Relaxed structures from a DFT study of the gas-phase ligand exchange Al(CH3)2Cl + Al(C2H5)3 → Al(C2H5)(CH3)Cl + Al(C2H5)2(CH3)

They can include metastable forms and fragments. Learned potentials proposed many of the starting structures.

A free molecule (1 Al, 3 C, 1 Cl and 8 H atoms, singlet), relaxed in ωB97X-D3(BJ):
13
pbc="F F F"
Al 0.601 0.598 -0.155
C -0.743 -0.766 0.186
H -0.564 -1.163 1.203
H -0.522 -1.622 -0.481
C -2.205 -0.326 0.029
H -2.409 0.039 -0.99
H -2.913 -1.146 0.235
H -2.452 0.503 0.711
C 2.523 0.366 -0.025
H 2.812 -0.666 0.232
H 2.944 1.036 0.745
H 3.016 0.634 -0.974
Cl -0.09 2.514 -0.715

The products' complex (2 Al, 8 C, 1 Cl and 21 H atoms, singlet), relaxed in ωB97X-D3(BJ):
32
pbc="F F F"
Al -1.57 -0.733 -0.274
C 0.386 -1.047 0.479
H 0.314 -1.395 1.52
H 1.453 -0.829 0.278
H 0.249 -1.937 -0.164
C -2.682 -1.863 0.855
H -2.52 -1.657 1.927
H -2.479 -2.936 0.69
H -3.754 -1.703 0.65
Cl -1.876 1.444 0.409
Al 0.384 1.072 0.532
C 0.969 1.491 2.347
H 2.001 1.113 2.48
H 1.058 2.591 2.427
C 0.068 0.962 3.472
H 0.438 1.23 4.475
H -0.017 -0.138 3.447
H -0.957 1.358 3.386
C -1.546 -0.734 -2.233
H -1.555 0.309 -2.597
H -2.497 -1.173 -2.588
C -0.364 -1.488 -2.863
H -0.331 -2.544 -2.543
H -0.402 -1.493 -3.966
H 0.602 -1.036 -2.579
C 1.185 1.783 -1.102
H 0.571 1.504 -1.977
H 1.139 2.886 -1.054
C 2.64 1.335 -1.317
H 3.099 1.79 -2.211
H 3.281 1.598 -0.458
H 2.716 0.241 -1.448

The reactants' complex (2 Al, 8 C, 1 Cl and 21 H atoms, singlet), relaxed in ωB97X-D3(BJ):
32
pbc="F F F"
Al 0.938 1.322 -1.274
C 2.831 1.51 -1.691
H 3.484 1.399 -0.811
H 3.014 2.516 -2.107
H 3.168 0.785 -2.453
C -0.473 1.811 -2.528
H -0.452 2.894 -2.737
H -1.484 1.568 -2.165
H -0.337 1.296 -3.496
Cl 0.558 2.474 0.689
Al -0.421 0.421 0.954
C -2.319 0.58 0.49
H -2.873 0.667 1.444
H -2.503 1.53 -0.039
C -2.891 -0.59 -0.327
H -3.977 -0.498 -0.5
H -2.731 -1.561 0.175
H -2.416 -0.662 -1.32
C 0.624 -0.662 -0.569
H 0.521 -0.78 -1.669
H -0.241 -1.296 -0.278
C 1.919 -1.348 -0.103
H 2.054 -1.258 0.984
H 1.922 -2.421 -0.352
H 2.801 -0.896 -0.576
C 0.131 -0.355 2.658
H 1.217 -0.274 2.833
H -0.337 0.261 3.449
C -0.336 -1.814 2.804
H -0.111 -2.238 3.797
H -1.425 -1.907 2.656
H 0.144 -2.474 2.061

An intermediate (2 Al, 8 C, 1 Cl and 21 H atoms, singlet), relaxed in ωB97X-D3(BJ):
32
pbc="F F F"
Al 0.699 1.778 0.483
C 2.484 2.506 0.263
H 2.996 2.638 1.231
H 2.427 3.503 -0.206
H 3.129 1.877 -0.373
C -0.053 1.386 -1.43
H -0.972 1.04 -1.939
H 0.798 1.123 -2.077
H -0.181 2.484 -1.475
Cl -0.754 2.984 1.476
Al -0.561 -0.305 -0.225
C -2.409 -0.174 0.409
H -2.784 -1.201 0.578
H -2.429 0.317 1.397
C -3.355 0.571 -0.546
H -4.401 0.565 -0.199
H -3.354 0.128 -1.558
H -3.06 1.628 -0.652
C 0.757 -0.068 1.476
H 0.016 -0.849 1.75
H 0.692 0.551 2.393
C 2.149 -0.713 1.371
H 2.942 0.048 1.352
H 2.354 -1.38 2.223
H 2.252 -1.307 0.451
C 0.108 -1.839 -1.237
H -0.49 -1.906 -2.165
H 1.148 -1.686 -1.576
C -0.011 -3.16 -0.46
H 0.305 -4.036 -1.051
H 0.607 -3.154 0.455
H -1.05 -3.347 -0.139
